Relaxed crystal structures

Rb2WSe4 (Pnma), relaxed in HSEsol:
{"group": "Pnma", "cell": {"a": 10.051, "b": 7.221, "c": 12.741}, "sites": [["Rb", "4c", 0.0448, 0.25, 0.1591], ["Rb", "4c", 0.344, 0.25, 0.8906], ["W", "4c", 0.2502, 0.25, 0.5728], ["Se", "4c", 0.2156, 0.25, 0.3941], ["Se", "4c", 0.4749, 0.25, 0.6123], ["Se", "8d", 0.1509, 0.5066, 0.6444]]}

Cu2WSe4 (I-42m), relaxed in HSEsol:
{"group": "I-42m", "cell": {"a": 5.527, "c": 10.974}, "sites": [["W", "2a", 0, 0, 0], ["Cu", "4c", 0, 0.5, 0], ["Se", "8i", 0.24, 0.24, 0.1275]]}

Cu2WS4 (I-42m), relaxed in HSEsol:
{"group": "I-42m", "cell": {"a": 5.401, "c": 10.487}, "sites": [["W", "2a", 0, 0, 0], ["Cu", "4c", 0, 0.5, 0], ["S", "8i", 0.2357, 0.2357, 0.1225]]}

Ag2WS4 (I-42m), relaxed in HSEsol:
{"group": "I-42m", "cell": {"a": 5.869, "c": 10.097}, "sites": [["W", "2a", 0, 0, 0], ["Ag", "4c", 0, 0.5, 0], ["S", "8i", 0.211, 0.211, 0.1351]]}

K2WS4 (Pnma), relaxed in HSEsol:
{"group": "Pnma", "cell": {"a": 9.353, "b": 6.841, "c": 12.141}, "sites": [["K", "4c", 0.0469, 0.25, 0.1634], ["K", "4c", 0.3435, 0.25, 0.8887], ["W", "4c", 0.2531, 0.25, 0.5664], ["S", "4c", 0.2214, 0.25, 0.3886], ["S", "4c", 0.4809, 0.25, 0.6081], ["S", "8d", 0.1506, 0.506, 0.6362]]}

KCuWS4 (I-4), relaxed in HSEsol:
{"group": "I-4", "cell": {"a": 7.962, "c": 5.417}, "sites": [["K", "2a", 0, 0, 0], ["W", "2c", 0, 0.5, 0.25], ["Cu", "2d", 0, 0.5, 0.75], ["S", "8g", 0.1904, 0.3802, 0.0157]]}

Cu2WS4 (I-42m), relaxed in HSEsol:
{"group": "I-42m", "cell": {"a": 5.368, "c": 9.958}, "sites": [["W", "2a", 0, 0, 0], ["Cu", "4d", 0, 0.5, 0.25], ["S", "8i", 0.2403, 0.2403, 0.1224]]}

Ag6W4S11 (P21/m), relaxed in r2SCAN:
{"group": "P2_1/m", "cell": {"a": 5.574, "b": 6.286, "c": 26.355, "beta": 92.14}, "sites": [["Ag", "2a", 0, 0, 0], ["Ag", "2b", 0.5, 0, 0], ["Ag", "4f", 0.0262, 0.0039, 0.1491], ["Ag", "4f", 0.5257, 0.0034, 0.1492], ["S", "2e", 0.2583, 0.25, 0.047], ["S", "2e", 0.2845, 0.25, 0.1965], ["S", "2e", 0.7682, 0.75, 0.1042], ["W", "2e", 0.3106, 0.25, 0.3758], ["W", "2e", 0.3105, 0.75, 0.376], ["W", "4f", 0.8107, 0, 0.376], ["S", "2e", 0.6329, 0.25, 0.3168], ["S", "2e", 0.6322, 0.75, 0.3167], ["S", "4f", 0.132, -0.0003, 0.3167], ["S", "2e", 0.653, 0.25, 0.4352], ["S", "2e", 0.6532, 0.75, 0.4352], ["S", "4f", 0.1534, 0.0002, 0.4352]]}

Cu6W4S11 (P3m1), relaxed in HSEsol:
{"group": "P3m1", "cell": {"a": 6.262, "c": 14.346}, "sites": [["Cu", "3d", 0.1556, 0.8444, 0], ["Cu", "3d", 0.511, 0.489, 0.1386], ["W", "1a", 0, 0, 0.5686], ["W", "3d", 0.5001, 0.4999, 0.5681], ["S", "1a", 0, 0, 0.9105], ["S", "1b", "1/3", "2/3", 0.0693], ["S", "1b", "1/3", "2/3", 0.4596], ["S", "1b", "1/3", "2/3", 0.6765], ["S", "1c", "2/3", "1/3", 0.2279], ["S", "3d", 0.8331, 0.1669, 0.6767], ["S", "3d", 0.8336, 0.1664, 0.4598]]}
